Relaxed structures from a DFT study of the C11b MoSi2(110) / 1 atomic plane of rock-salt TiN(001) / C11b MoSi2(110) junction

They can include metastable forms and reference structures, such as a clean host or a free molecule. Learned potentials proposed many of the starting structures, and made any amorphous part.

One of the parted halves (30 Mo and 60 Si atoms), relaxed in r2SCAN with the first 36 atoms held:
90
Lattice="9.0158 0 0 -2.5246 11.8267 0 0 0 37" pbc="T T F"
Si 4.342 0.104 27.291
Si 8.85 0.104 27.291
Si 2.032 1.404 27.291
Si 6.54 1.404 27.291
Mo -0.239 2.725 27.291
Mo 4.269 2.725 27.291
Si 1.998 4.047 27.291
Si 6.506 4.047 27.291
Si -0.312 5.346 27.291
Si 4.196 5.346 27.291
Mo 1.925 6.668 27.291
Mo 6.433 6.668 27.291
Si -0.346 7.989 27.291
Si 4.162 7.989 27.291
Si 1.852 9.289 27.291
Si 6.36 9.289 27.291
Mo -0.419 10.61 27.291
Mo 4.089 10.61 27.291
Mo 0.933 0.754 29.555
Mo 5.441 0.754 29.555
Si 3.17 2.076 29.555
Si 7.678 2.076 29.555
Si 0.86 3.375 29.555
Si 5.368 3.375 29.555
Mo 3.097 4.697 29.555
Mo 7.605 4.697 29.555
Si 0.826 6.018 29.555
Si 5.334 6.018 29.555
Si -1.484 7.317 29.555
Si 3.024 7.317 29.555
Mo 0.753 8.639 29.555
Mo 5.261 8.639 29.555
Si -1.518 9.96 29.555
Si 2.99 9.96 29.555
Si 0.68 11.26 29.555
Si 5.188 11.26 29.555
Si 3.196 2.093 20.504
Si 7.704 2.092 20.504
Si 0.835 3.361 20.504
Si 5.344 3.36 20.504
Si 0.852 6.034 20.505
Si 5.36 6.034 20.504
Si -1.51 7.303 20.504
Si 3 7.303 20.505
Si -1.491 9.977 20.503
Si 3.015 9.977 20.504
Si 0.654 11.244 20.504
Si 5.163 11.244 20.504
Mo 0.933 0.756 20.592
Mo 5.441 0.755 20.592
Mo 3.098 4.699 20.593
Mo 7.605 4.698 20.592
Mo 0.754 8.638 20.593
Mo 5.261 8.641 20.592
Si 4.345 0.107 22.743
Si 8.853 0.108 22.743
Si 2.029 1.403 22.744
Si 6.537 1.403 22.743
Si 2.002 4.05 22.743
Si 6.509 4.05 22.744
Si -0.315 5.345 22.744
Si 4.193 5.346 22.744
Si -0.343 7.992 22.743
Si 4.165 7.992 22.744
Si 1.849 9.287 22.744
Si 6.357 9.288 22.743
Mo -0.238 2.727 22.791
Mo 4.27 2.726 22.792
Mo 1.925 6.668 22.792
Mo 6.434 6.669 22.791
Mo -0.419 10.611 22.791
Mo 4.089 10.611 22.792
Mo 0.933 0.755 25.039
Mo 5.441 0.755 25.039
Si 3.165 2.073 25.025
Si 7.673 2.073 25.025
Si 0.866 3.378 25.025
Si 5.374 3.379 25.025
Mo 3.097 4.697 25.039
Mo 7.605 4.697 25.039
Si 0.821 6.015 25.025
Si 5.329 6.015 25.025
Si -1.478 7.321 25.025
Si 3.03 7.321 25.025
Mo 0.753 8.639 25.039
Mo 5.261 8.639 25.039
Si -1.524 9.957 25.025
Si 2.984 9.957 25.025
Si 0.686 11.263 25.025
Si 5.194 11.263 25.025
